Relaxed structures from a DFT study of Co on Ru's site at the coherent twin boundary on (10-12) in Ru (P63/mmc)

They can include metastable forms and reference structures, such as a clean host or a free molecule. Learned potentials proposed many of the starting structures, and made any amorphous part.

A guest at one site (CoRu263, net moment 1.5 μB), relaxed in r2SCAN:
264
Lattice="8.1128 -6.3332 0 8.1128 6.3332 0 0 0 34.8499" pbc="T T T"
Ru 2.703 -0.396 0.462
Ru 5.408 -0.401 0.461
Ru 8.113 -0.399 0.461
Ru 10.818 -0.401 0.461
Ru 13.522 -0.396 0.462
Ru 8.113 5.953 0.453
Ru 5.421 -4.149 0.981
Co 8.113 -4.147 0.978
Ru 10.805 -4.149 0.981
Ru 5.398 2.186 0.98
Ru 8.113 2.186 0.98
Ru 10.828 2.186 0.98
Ru 6.776 -2.15 2.019
Ru 9.449 -2.15 2.019
Ru 4.058 -2.139 2.014
Ru 12.168 -2.139 2.014
Ru 6.76 4.193 2.017
Ru 9.465 4.193 2.017
Ru 1.348 0.463 2.55
Ru 14.878 0.463 2.55
Ru 4.057 0.453 2.556
Ru 6.76 0.451 2.556
Ru 9.466 0.451 2.556
Ru 12.168 0.453 2.556
Ru 5.409 -3.861 3.612
Ru 8.113 -3.851 3.598
Ru 10.817 -3.861 3.612
Ru 5.41 2.476 3.613
Ru 8.113 2.468 3.611
Ru 10.816 2.476 3.613
Ru 2.699 -1.263 4.099
Ru 5.408 -1.272 4.105
Ru 8.113 -1.275 4.103
Ru 10.817 -1.272 4.105
Ru 13.526 -1.263 4.099
Ru 8.113 5.061 4.107
Ru 1.351 0.718 5.185
Ru 4.057 0.718 5.187
Ru 6.76 0.718 5.187
Ru 9.465 0.718 5.187
Ru 12.169 0.718 5.187
Ru 14.874 0.718 5.185
Ru 4.058 -3.035 5.715
Ru 6.763 -3.035 5.713
Ru 9.462 -3.035 5.713
Ru 12.168 -3.035 5.715
Ru 6.762 3.3 5.718
Ru 9.463 3.3 5.718
Ru 2.704 -1.035 6.682
Ru 5.41 -1.041 6.683
Ru 8.113 -1.036 6.686
Ru 10.816 -1.041 6.683
Ru 13.522 -1.035 6.682
Ru 8.113 5.297 6.686
Ru 8.113 -4.64 7.326
Ru 2.705 1.695 7.327
Ru 5.409 1.697 7.329
Ru 8.113 1.691 7.325
Ru 10.817 1.697 7.329
Ru 13.521 1.695 7.327
Ru 4.057 -2.749 8.638
Ru 6.761 -2.748 8.639
Ru 9.465 -2.748 8.639
Ru 12.169 -2.749 8.638
Ru 1.352 -0.159 8.636
Ru 4.058 -0.16 8.634
Ru 6.758 -0.159 8.636
Ru 9.467 -0.159 8.636
Ru 12.168 -0.16 8.634
Ru 14.874 -0.159 8.636
Ru 6.761 3.586 8.639
Ru 9.465 3.586 8.639
Ru 8.113 -4.64 9.947
Ru 2.704 1.692 9.947
Ru 5.408 1.693 9.946
Ru 8.113 1.69 9.948
Ru 10.818 1.693 9.946
Ru 13.521 1.692 9.947
Ru 2.705 -1.035 10.587
Ru 5.408 -1.035 10.588
Ru 8.113 -1.033 10.587
Ru 10.817 -1.035 10.588
Ru 13.521 -1.035 10.587
Ru 8.113 5.298 10.587
Ru 4.057 -3.033 11.557
Ru 6.761 -3.033 11.556
Ru 9.465 -3.033 11.556
Ru 12.169 -3.033 11.557
Ru 6.761 3.3 11.557
Ru 9.465 3.3 11.557
Ru 1.352 0.719 12.089
Ru 4.056 0.719 12.089
Ru 6.761 0.719 12.089
Ru 9.465 0.719 12.089
Ru 12.169 0.719 12.089
Ru 14.873 0.719 12.089
Ru 2.704 -1.271 13.167
Ru 5.409 -1.271 13.167
Ru 8.113 -1.271 13.167
Ru 10.817 -1.271 13.167
Ru 13.521 -1.271 13.167
Ru 8.113 5.062 13.167
Ru 5.409 -3.86 13.662
Ru 8.113 -3.86 13.662
Ru 10.817 -3.86 13.662
Ru 5.408 2.473 13.662
Ru 8.113 2.473 13.662
Ru 10.817 2.473 13.662
Ru 1.352 0.455 14.72
Ru 4.056 0.454 14.72
Ru 6.761 0.454 14.72
Ru 9.465 0.454 14.72
Ru 12.169 0.454 14.72
Ru 14.874 0.454 14.72
Ru 4.056 -2.138 15.261
Ru 6.761 -2.138 15.261
Ru 9.465 -2.138 15.261
Ru 12.169 -2.138 15.261
Ru 6.761 4.195 15.261
Ru 9.465 4.195 15.261
Ru 5.409 -4.146 16.298
Ru 8.113 -4.147 16.299
Ru 10.817 -4.146 16.298
Ru 5.409 2.187 16.299
Ru 8.113 2.187 16.299
Ru 10.817 2.187 16.299
Ru 2.704 -0.397 16.818
Ru 5.409 -0.397 16.818
Ru 8.113 -0.397 16.818
Ru 10.817 -0.397 16.818
Ru 13.521 -0.397 16.818
Ru 8.113 5.936 16.818
Ru 4.056 -2.418 17.885
Ru 6.761 -2.418 17.885
Ru 9.465 -2.418 17.885
Ru 12.169 -2.418 17.885
Ru 6.761 3.916 17.885
Ru 9.465 3.916 17.885
Ru 6.761 -5.001 18.405
Ru 9.465 -5.001 18.405
Ru 4.056 1.332 18.405
Ru 6.761 1.332 18.405
Ru 9.465 1.332 18.405
Ru 12.169 1.332 18.405
Ru 2.704 -0.676 19.442
Ru 5.409 -0.677 19.442
Ru 8.113 -0.676 19.442
Ru 10.817 -0.677 19.442
Ru 13.521 -0.676 19.442
Ru 8.113 5.657 19.442
Ru 5.409 -3.269 19.983
Ru 8.113 -3.27 19.983
Ru 10.817 -3.269 19.983
Ru 5.409 3.064 19.983
Ru 8.113 3.064 19.983
Ru 10.817 3.064 19.983
Ru 1.352 1.045 21.041
Ru 4.056 1.045 21.041
Ru 6.761 1.045 21.041
Ru 9.465 1.045 21.041
Ru 12.169 1.045 21.041
Ru 14.874 1.045 21.041
Ru 4.056 -1.544 21.536
Ru 6.761 -1.544 21.536
Ru 9.465 -1.544 21.536
Ru 12.169 -1.544 21.536
Ru 6.761 4.789 21.536
Ru 9.465 4.789 21.536
Ru 5.409 -3.533 22.615
Ru 8.113 -3.534 22.615
Ru 10.817 -3.533 22.615
Ru 5.408 2.8 22.614
Ru 8.113 2.8 22.615
Ru 10.817 2.8 22.614
Ru 8.113 -6.115 23.146
Ru 2.704 0.219 23.146
Ru 5.409 0.218 23.146
Ru 8.113 0.218 23.146
Ru 10.817 0.218 23.146
Ru 13.521 0.219 23.146
Ru 4.056 -1.78 24.116
Ru 6.76 -1.78 24.115
Ru 9.465 -1.78 24.115
Ru 12.169 -1.78 24.116
Ru 6.761 4.554 24.115
Ru 9.465 4.554 24.115
Ru 6.761 -4.509 24.758
Ru 9.465 -4.509 24.758
Ru 4.056 1.824 24.758
Ru 6.761 1.824 24.757
Ru 9.465 1.824 24.757
Ru 12.169 1.824 24.758
Ru 5.408 -2.656 26.067
Ru 8.113 -2.656 26.067
Ru 10.817 -2.656 26.067
Ru 2.704 -0.067 26.069
Ru 5.409 -0.067 26.067
Ru 8.113 -0.065 26.071
Ru 10.817 -0.067 26.067
Ru 13.522 -0.067 26.069
Ru 5.409 3.677 26.067
Ru 8.113 3.678 26.067
Ru 10.817 3.677 26.067
Ru 8.113 6.267 26.066
Ru 6.761 -4.509 27.377
Ru 9.465 -4.509 27.377
Ru 4.057 1.825 27.377
Ru 6.761 1.824 27.375
Ru 9.465 1.824 27.375
Ru 12.169 1.825 27.377
Ru 4.057 -1.779 28.019
Ru 6.76 -1.781 28.018
Ru 9.465 -1.781 28.018
Ru 12.169 -1.779 28.019
Ru 6.761 4.552 28.018
Ru 9.465 4.552 28.018
Ru 8.113 -6.112 28.993
Ru 2.703 0.218 28.988
Ru 5.409 0.218 28.988
Ru 8.113 0.217 28.985
Ru 10.817 0.218 28.988
Ru 13.522 0.218 28.988
Ru 5.408 -3.535 29.521
Ru 8.113 -3.533 29.52
Ru 10.817 -3.535 29.521
Ru 5.41 2.799 29.517
Ru 8.113 2.802 29.523
Ru 10.816 2.799 29.517
Ru 4.058 -1.544 30.6
Ru 6.761 -1.545 30.597
Ru 9.465 -1.545 30.597
Ru 12.168 -1.544 30.6
Ru 6.76 4.789 30.598
Ru 9.465 4.789 30.598
Ru 1.354 1.045 31.096
Ru 4.057 1.047 31.093
Ru 6.761 1.043 31.09
Ru 9.465 1.043 31.09
Ru 12.169 1.047 31.093
Ru 14.872 1.045 31.096
Ru 8.113 3.062 32.15
Ru 5.408 -3.271 32.151
Ru 8.113 -3.27 32.151
Ru 10.818 -3.271 32.151
Ru 5.41 3.066 32.152
Ru 10.816 3.066 32.152
Ru 2.704 -0.675 32.69
Ru 5.415 -0.684 32.696
Ru 8.113 -0.676 32.69
Ru 10.811 -0.684 32.696
Ru 13.522 -0.675 32.69
Ru 8.113 5.66 32.693
Ru 6.775 -5.006 33.736
Ru 9.45 -5.006 33.736
Ru 4.058 1.331 33.727
Ru 6.759 1.332 33.728
Ru 9.467 1.332 33.728
Ru 12.168 1.331 33.727
Ru 4.056 -2.417 34.245
Ru 12.17 -2.417 34.245
Ru 6.763 3.918 34.247
Ru 9.463 3.918 34.247
Ru 6.768 -2.425 34.251
Ru 9.458 -2.425 34.251

A guest at one site (CoRu263, net moment 1.8 μB), relaxed in r2SCAN:
264
Lattice="8.1128 -6.3332 0 8.1128 6.3332 0 0 0 34.8499" pbc="T T T"
Ru 2.705 -0.398 0.467
Ru 5.409 -0.398 0.469
Ru 8.113 -0.398 0.47
Ru 10.817 -0.398 0.47
Ru 13.521 -0.398 0.469
Ru 8.112 5.935 0.467
Ru 5.408 -4.146 0.99
Ru 8.113 -4.148 0.987
Ru 10.817 -4.148 0.987
Ru 5.409 2.187 0.99
Ru 8.113 2.185 0.987
Ru 10.817 2.185 0.987
Ru 4.056 -2.139 2.025
Ru 6.763 -2.139 2.028
Ru 9.465 -2.135 2.033
Ru 12.167 -2.139 2.028
Ru 6.762 4.194 2.025
Ru 9.465 4.192 2.024
Ru 1.352 0.456 2.569
Ru 4.056 0.454 2.565
Ru 6.762 0.453 2.57
Ru 9.465 0.455 2.571
Ru 12.168 0.453 2.57
Ru 14.874 0.454 2.565
Ru 5.407 -3.861 3.627
Ru 8.115 -3.859 3.626
Ru 10.815 -3.859 3.626
Ru 5.41 2.472 3.627
Ru 8.112 2.472 3.623
Ru 10.818 2.472 3.623
Ru 2.704 -1.272 4.117
Ru 5.407 -1.269 4.118
Ru 8.111 -1.274 4.134
Ru 10.818 -1.274 4.134
Ru 13.522 -1.269 4.118
Ru 8.113 5.061 4.117
Ru 1.352 0.719 5.196
Ru 4.055 0.723 5.197
Ru 6.762 0.716 5.202
Ru 9.465 0.718 5.207
Ru 12.168 0.716 5.202
Ru 14.875 0.723 5.197
Ru 4.049 -3.042 5.737
Ru 6.767 -3.028 5.729
Ru 9.465 -3.028 5.741
Ru 12.163 -3.028 5.729
Ru 6.768 3.291 5.737
Ru 9.465 3.299 5.73
Ru 2.706 -1.038 6.696
Ru 5.404 -1.042 6.687
Ru 8.14 -1.028 6.73
Ru 10.79 -1.028 6.73
Ru 13.526 -1.042 6.687
Ru 8.111 5.295 6.696
Ru 8.112 -4.646 7.332
Ru 2.706 1.687 7.332
Ru 5.405 1.698 7.335
Ru 8.122 1.67 7.331
Ru 10.808 1.67 7.331
Ru 13.525 1.698 7.335
Ru 4.054 -2.759 8.64
Ru 6.768 -2.744 8.64
Ru 9.465 -2.708 8.64
Ru 12.162 -2.744 8.64
Ru 1.352 -0.161 8.64
Ru 4.073 -0.162 8.64
Ru 6.735 -0.159 8.64
Ru 12.195 -0.159 8.64
Ru 14.857 -0.162 8.64
Co 9.465 -0.126 8.64
Ru 6.763 3.575 8.64
Ru 9.465 3.582 8.64
Ru 8.112 -4.646 9.948
Ru 2.706 1.687 9.948
Ru 5.405 1.698 9.944
Ru 8.122 1.67 9.948
Ru 10.808 1.67 9.948
Ru 13.525 1.698 9.944
Ru 8.14 -1.028 10.549
Ru 10.79 -1.028 10.549
Ru 2.706 -1.038 10.584
Ru 5.404 -1.042 10.593
Ru 13.526 -1.042 10.593
Ru 8.111 5.295 10.584
Ru 4.049 -3.042 11.542
Ru 9.465 -3.028 11.538
Ru 6.768 3.291 11.542
Ru 9.465 3.299 11.549
Ru 6.767 -3.028 11.55
Ru 12.163 -3.028 11.55
Ru 1.352 0.719 12.083
Ru 4.055 0.723 12.082
Ru 6.762 0.716 12.077
Ru 9.465 0.718 12.072
Ru 12.168 0.716 12.077
Ru 14.875 0.723 12.082
Ru 8.111 -1.274 13.146
Ru 10.818 -1.274 13.146
Ru 2.704 -1.272 13.162
Ru 5.407 -1.269 13.162
Ru 13.522 -1.269 13.162
Ru 8.113 5.061 13.162
Ru 5.407 -3.861 13.652
Ru 8.115 -3.859 13.653
Ru 10.815 -3.859 13.653
Ru 5.41 2.472 13.652
Ru 8.112 2.472 13.656
Ru 10.818 2.472 13.656
Ru 1.352 0.456 14.71
Ru 4.056 0.454 14.715
Ru 6.762 0.453 14.709
Ru 9.465 0.455 14.708
Ru 12.168 0.453 14.709
Ru 14.874 0.454 14.715
Ru 9.465 -2.135 15.246
Ru 4.056 -2.139 15.254
Ru 6.763 -2.139 15.251
Ru 12.167 -2.139 15.251
Ru 6.762 4.194 15.254
Ru 9.465 4.192 15.255
Ru 5.408 -4.146 16.29
Ru 8.113 -4.148 16.292
Ru 10.817 -4.148 16.292
Ru 5.409 2.187 16.29
Ru 8.113 2.185 16.292
Ru 10.817 2.185 16.292
Ru 2.705 -0.398 16.813
Ru 5.409 -0.398 16.81
Ru 8.113 -0.398 16.809
Ru 10.817 -0.398 16.809
Ru 13.521 -0.398 16.81
Ru 8.112 5.935 16.813
Ru 4.057 -2.418 17.879
Ru 6.761 -2.417 17.877
Ru 9.465 -2.417 17.876
Ru 12.169 -2.417 17.877
Ru 6.76 3.915 17.879
Ru 9.465 3.918 17.877
Ru 6.761 -5.001 18.398
Ru 9.465 -5.001 18.397
Ru 4.056 1.332 18.398
Ru 6.761 1.332 18.397
Ru 9.465 1.332 18.398
Ru 12.169 1.332 18.397
Ru 2.704 -0.677 19.437
Ru 5.409 -0.677 19.436
Ru 8.113 -0.677 19.435
Ru 10.817 -0.677 19.435
Ru 13.521 -0.677 19.436
Ru 8.113 5.656 19.437
Ru 5.408 -3.27 19.977
Ru 8.113 -3.269 19.977
Ru 10.817 -3.269 19.977
Ru 5.409 3.063 19.977
Ru 8.113 3.063 19.977
Ru 10.817 3.063 19.977
Ru 1.352 1.045 21.036
Ru 4.057 1.046 21.035
Ru 6.761 1.045 21.036
Ru 9.465 1.045 21.036
Ru 12.169 1.045 21.036
Ru 14.873 1.046 21.035
Ru 4.056 -1.544 21.531
Ru 6.761 -1.543 21.53
Ru 9.465 -1.544 21.53
Ru 12.169 -1.543 21.53
Ru 6.761 4.79 21.531
Ru 9.465 4.79 21.53
Ru 5.409 -3.533 22.61
Ru 8.113 -3.533 22.61
Ru 10.817 -3.533 22.61
Ru 5.408 2.8 22.61
Ru 8.113 2.8 22.61
Ru 10.817 2.8 22.61
Ru 8.113 -6.114 23.142
Ru 2.704 0.219 23.142
Ru 5.409 0.219 23.142
Ru 8.113 0.219 23.142
Ru 10.817 0.219 23.142
Ru 13.521 0.219 23.142
Ru 4.057 -1.779 24.111
Ru 6.761 -1.78 24.112
Ru 9.465 -1.779 24.111
Ru 12.169 -1.78 24.112
Ru 6.761 4.554 24.111
Ru 9.465 4.553 24.112
Ru 6.761 -4.508 24.754
Ru 9.465 -4.508 24.754
Ru 4.056 1.826 24.754
Ru 6.761 1.825 24.754
Ru 9.465 1.826 24.754
Ru 12.169 1.825 24.754
Ru 5.408 -2.655 26.065
Ru 8.113 -2.655 26.065
Ru 10.817 -2.655 26.065
Ru 2.704 -0.065 26.065
Ru 5.408 -0.065 26.065
Ru 8.113 -0.065 26.065
Ru 10.817 -0.065 26.065
Ru 13.521 -0.065 26.065
Ru 5.409 3.679 26.065
Ru 8.112 3.679 26.065
Ru 10.818 3.679 26.065
Ru 8.113 6.268 26.065
Ru 6.761 -4.508 27.375
Ru 9.465 -4.508 27.375
Ru 4.056 1.826 27.375
Ru 6.761 1.825 27.375
Ru 9.465 1.826 27.376
Ru 12.169 1.825 27.375
Ru 4.057 -1.779 28.018
Ru 6.761 -1.78 28.018
Ru 9.465 -1.779 28.018
Ru 12.169 -1.78 28.018
Ru 6.761 4.554 28.018
Ru 9.465 4.553 28.017
Ru 8.113 -6.114 28.987
Ru 2.704 0.219 28.987
Ru 5.409 0.219 28.987
Ru 8.113 0.219 28.987
Ru 10.817 0.219 28.987
Ru 13.521 0.219 28.987
Ru 5.409 -3.533 29.519
Ru 8.113 -3.533 29.519
Ru 10.817 -3.533 29.519
Ru 5.408 2.8 29.519
Ru 8.113 2.8 29.519
Ru 10.817 2.8 29.519
Ru 4.056 -1.544 30.598
Ru 6.761 -1.543 30.599
Ru 9.465 -1.544 30.599
Ru 12.169 -1.543 30.599
Ru 6.761 4.79 30.598
Ru 9.465 4.79 30.599
Ru 1.352 1.045 31.093
Ru 4.057 1.046 31.094
Ru 6.761 1.045 31.094
Ru 9.465 1.045 31.094
Ru 12.169 1.045 31.094
Ru 14.873 1.046 31.094
Ru 5.408 -3.27 32.152
Ru 8.113 -3.269 32.152
Ru 10.817 -3.269 32.152
Ru 5.409 3.063 32.152
Ru 8.113 3.063 32.152
Ru 10.817 3.063 32.152
Ru 2.704 -0.677 32.692
Ru 5.409 -0.677 32.693
Ru 8.113 -0.677 32.694
Ru 10.817 -0.677 32.694
Ru 13.521 -0.677 32.693
Ru 8.113 5.656 32.692
Ru 6.761 -5.001 33.732
Ru 9.465 -5.001 33.732
Ru 4.056 1.332 33.732
Ru 6.761 1.332 33.732
Ru 9.465 1.332 33.732
Ru 12.169 1.332 33.732
Ru 4.057 -2.418 34.25
Ru 6.761 -2.417 34.252
Ru 9.465 -2.417 34.254
Ru 12.169 -2.417 34.252
Ru 6.76 3.915 34.25
Ru 9.465 3.918 34.252

A guest at one site (CoRu263, net moment 1.8 μB), relaxed in r2SCAN:
264
Lattice="8.1128 -6.3332 0 8.1128 6.3332 0 0 0 34.8499" pbc="T T T"
Ru 2.704 -0.399 0.46
Ru 5.408 -0.397 0.461
Ru 8.112 -0.398 0.461
Ru 10.818 -0.398 0.461
Ru 13.522 -0.397 0.461
Ru 8.113 5.934 0.46
Ru 5.409 -4.147 0.981
Ru 8.112 -4.148 0.979
Ru 10.817 -4.148 0.979
Ru 5.409 2.186 0.981
Ru 8.113 2.185 0.98
Ru 10.817 2.185 0.98
Ru 4.056 -2.139 2.018
Ru 6.759 -2.138 2.018
Ru 9.465 -2.138 2.017
Ru 12.171 -2.138 2.018
Ru 6.761 4.194 2.018
Ru 9.465 4.196 2.02
Ru 1.352 0.454 2.559
Ru 4.057 0.456 2.563
Ru 6.76 0.454 2.561
Ru 9.465 0.455 2.559
Ru 12.17 0.454 2.561
Ru 14.873 0.456 2.563
Ru 5.409 -3.86 3.619
Ru 8.112 -3.861 3.613
Ru 10.818 -3.861 3.613
Ru 5.408 2.473 3.619
Ru 8.113 2.472 3.617
Ru 10.817 2.472 3.617
Ru 2.705 -1.271 4.111
Ru 5.408 -1.271 4.111
Ru 8.112 -1.271 4.106
Ru 10.818 -1.271 4.106
Ru 13.522 -1.271 4.111
Ru 8.112 5.062 4.111
Ru 1.352 0.722 5.19
Ru 4.054 0.722 5.196
Ru 6.763 0.715 5.195
Ru 9.465 0.721 5.189
Ru 12.167 0.715 5.195
Ru 14.876 0.722 5.196
Ru 4.056 -3.036 5.723
Ru 6.762 -3.033 5.723
Ru 9.465 -3.04 5.709
Ru 12.168 -3.033 5.723
Ru 6.761 3.297 5.723
Ru 9.465 3.304 5.726
Ru 2.702 -1.039 6.69
Ru 5.407 -1.039 6.693
Ru 8.114 -1.038 6.686
Ru 10.816 -1.038 6.686
Ru 13.523 -1.039 6.693
Ru 8.115 5.295 6.69
Ru 8.123 -4.644 7.318
Ru 2.694 1.689 7.318
Ru 5.405 1.694 7.332
Ru 8.113 1.691 7.332
Ru 10.816 1.691 7.332
Ru 13.525 1.694 7.332
Ru 4.071 -2.748 8.64
Ru 6.79 -2.739 8.64
Co 9.465 -2.734 8.64
Ru 12.14 -2.739 8.64
Ru 1.352 -0.156 8.64
Ru 4.055 -0.157 8.64
Ru 6.763 -0.159 8.64
Ru 9.465 -0.187 8.64
Ru 12.167 -0.159 8.64
Ru 14.874 -0.157 8.64
Ru 6.746 3.586 8.64
Ru 9.465 3.588 8.64
Ru 5.405 1.694 9.947
Ru 8.113 1.691 9.947
Ru 10.816 1.691 9.947
Ru 13.525 1.694 9.947
Ru 8.123 -4.644 9.961
Ru 2.694 1.689 9.961
Ru 2.702 -1.039 10.589
Ru 5.407 -1.039 10.586
Ru 8.114 -1.038 10.594
Ru 10.816 -1.038 10.594
Ru 13.523 -1.039 10.586
Ru 8.115 5.295 10.589
Ru 4.056 -3.036 11.556
Ru 6.762 -3.033 11.556
Ru 9.465 -3.04 11.57
Ru 12.168 -3.033 11.556
Ru 6.761 3.297 11.556
Ru 9.465 3.304 11.553
Ru 1.352 0.722 12.089
Ru 4.054 0.722 12.084
Ru 6.763 0.715 12.084
Ru 9.465 0.721 12.09
Ru 12.167 0.715 12.084
Ru 14.876 0.722 12.084
Ru 2.705 -1.271 13.169
Ru 5.408 -1.271 13.168
Ru 8.112 -1.271 13.173
Ru 10.818 -1.271 13.173
Ru 13.522 -1.271 13.168
Ru 8.112 5.062 13.169
Ru 5.409 -3.86 13.661
Ru 8.112 -3.861 13.667
Ru 10.818 -3.861 13.667
Ru 5.408 2.473 13.661
Ru 8.113 2.472 13.663
Ru 10.817 2.472 13.663
Ru 1.352 0.454 14.72
Ru 4.057 0.456 14.716
Ru 6.76 0.454 14.718
Ru 9.465 0.455 14.72
Ru 12.17 0.454 14.718
Ru 14.873 0.456 14.716
Ru 4.056 -2.139 15.262
Ru 6.759 -2.138 15.262
Ru 9.465 -2.138 15.262
Ru 12.171 -2.138 15.262
Ru 6.761 4.194 15.262
Ru 9.465 4.196 15.259
Ru 5.409 -4.147 16.298
Ru 8.112 -4.148 16.3
Ru 10.817 -4.148 16.3
Ru 5.409 2.186 16.298
Ru 8.113 2.185 16.3
Ru 10.817 2.185 16.3
Ru 2.704 -0.399 16.819
Ru 5.408 -0.397 16.818
Ru 8.112 -0.398 16.818
Ru 10.818 -0.398 16.818
Ru 13.522 -0.397 16.818
Ru 8.113 5.934 16.819
Ru 4.057 -2.417 17.884
Ru 6.761 -2.417 17.885
Ru 9.465 -2.417 17.885
Ru 12.169 -2.417 17.885
Ru 6.761 3.916 17.884
Ru 9.465 3.916 17.884
Ru 6.76 -5.001 18.404
Ru 9.465 -5.002 18.404
Ru 4.057 1.332 18.404
Ru 6.761 1.332 18.404
Ru 9.465 1.333 18.402
Ru 12.169 1.332 18.404
Ru 2.705 -0.677 19.442
Ru 5.408 -0.677 19.442
Ru 8.113 -0.677 19.442
Ru 10.817 -0.677 19.442
Ru 13.522 -0.677 19.442
Ru 8.113 5.657 19.442
Ru 5.409 -3.27 19.983
Ru 8.113 -3.27 19.983
Ru 10.817 -3.27 19.983
Ru 5.408 3.063 19.983
Ru 8.113 3.064 19.982
Ru 10.817 3.064 19.982
Ru 1.352 1.045 21.04
Ru 4.056 1.045 21.04
Ru 6.761 1.045 21.04
Ru 9.465 1.045 21.04
Ru 12.169 1.045 21.04
Ru 14.874 1.045 21.04
Ru 4.057 -1.544 21.534
Ru 6.761 -1.544 21.534
Ru 9.465 -1.544 21.535
Ru 12.169 -1.544 21.534
Ru 6.761 4.79 21.534
Ru 9.465 4.789 21.534
Ru 5.409 -3.533 22.614
Ru 8.113 -3.533 22.613
Ru 10.817 -3.533 22.613
Ru 5.409 2.8 22.614
Ru 8.113 2.8 22.613
Ru 10.817 2.8 22.613
Ru 8.113 -6.115 23.145
Ru 2.704 0.219 23.145
Ru 5.409 0.219 23.145
Ru 8.113 0.218 23.145
Ru 10.817 0.218 23.145
Ru 13.521 0.219 23.145
Ru 4.056 -1.779 24.114
Ru 6.761 -1.779 24.114
Ru 9.465 -1.779 24.114
Ru 12.169 -1.779 24.114
Ru 6.761 4.554 24.114
Ru 9.465 4.554 24.114
Ru 6.761 -4.509 24.755
Ru 9.465 -4.508 24.755
Ru 4.056 1.825 24.755
Ru 6.761 1.825 24.755
Ru 9.465 1.825 24.755
Ru 12.169 1.825 24.755
Ru 5.409 -2.656 26.065
Ru 8.113 -2.656 26.065
Ru 10.817 -2.656 26.065
Ru 2.704 -0.067 26.065
Ru 5.409 -0.066 26.065
Ru 8.113 -0.067 26.065
Ru 10.817 -0.067 26.065
Ru 13.521 -0.066 26.065
Ru 5.408 3.678 26.065
Ru 8.113 3.678 26.065
Ru 10.817 3.678 26.065
Ru 8.113 6.267 26.065
Ru 6.761 -4.509 27.374
Ru 9.465 -4.508 27.374
Ru 4.056 1.825 27.374
Ru 6.761 1.825 27.374
Ru 9.465 1.825 27.374
Ru 12.169 1.825 27.374
Ru 4.056 -1.779 28.016
Ru 6.761 -1.779 28.016
Ru 9.465 -1.779 28.015
Ru 12.169 -1.779 28.016
Ru 6.761 4.554 28.016
Ru 9.465 4.554 28.016
Ru 8.113 -6.115 28.984
Ru 2.704 0.219 28.984
Ru 5.409 0.219 28.984
Ru 8.113 0.218 28.984
Ru 10.817 0.218 28.984
Ru 13.521 0.219 28.984
Ru 5.409 -3.533 29.515
Ru 8.113 -3.533 29.516
Ru 10.817 -3.533 29.516
Ru 5.409 2.8 29.515
Ru 8.113 2.8 29.516
Ru 10.817 2.8 29.516
Ru 4.057 -1.544 30.595
Ru 6.761 -1.544 30.595
Ru 9.465 -1.544 30.595
Ru 12.169 -1.544 30.595
Ru 6.761 4.79 30.595
Ru 9.465 4.789 30.595
Ru 1.352 1.045 31.089
Ru 4.056 1.045 31.089
Ru 6.761 1.045 31.09
Ru 9.465 1.045 31.089
Ru 12.169 1.045 31.09
Ru 14.874 1.045 31.089
Ru 5.409 -3.27 32.146
Ru 8.113 -3.27 32.147
Ru 10.817 -3.27 32.147
Ru 5.408 3.063 32.146
Ru 8.113 3.064 32.147
Ru 10.817 3.064 32.147
Ru 2.705 -0.677 32.687
Ru 5.408 -0.677 32.687
Ru 8.113 -0.677 32.687
Ru 10.817 -0.677 32.687
Ru 13.522 -0.677 32.687
Ru 8.113 5.657 32.687
Ru 6.76 -5.001 33.725
Ru 9.465 -5.002 33.725
Ru 4.057 1.332 33.725
Ru 6.761 1.332 33.725
Ru 9.465 1.333 33.727
Ru 12.169 1.332 33.725
Ru 4.057 -2.417 34.245
Ru 6.761 -2.417 34.244
Ru 9.465 -2.417 34.244
Ru 12.169 -2.417 34.244
Ru 6.761 3.916 34.245
Ru 9.465 3.916 34.245
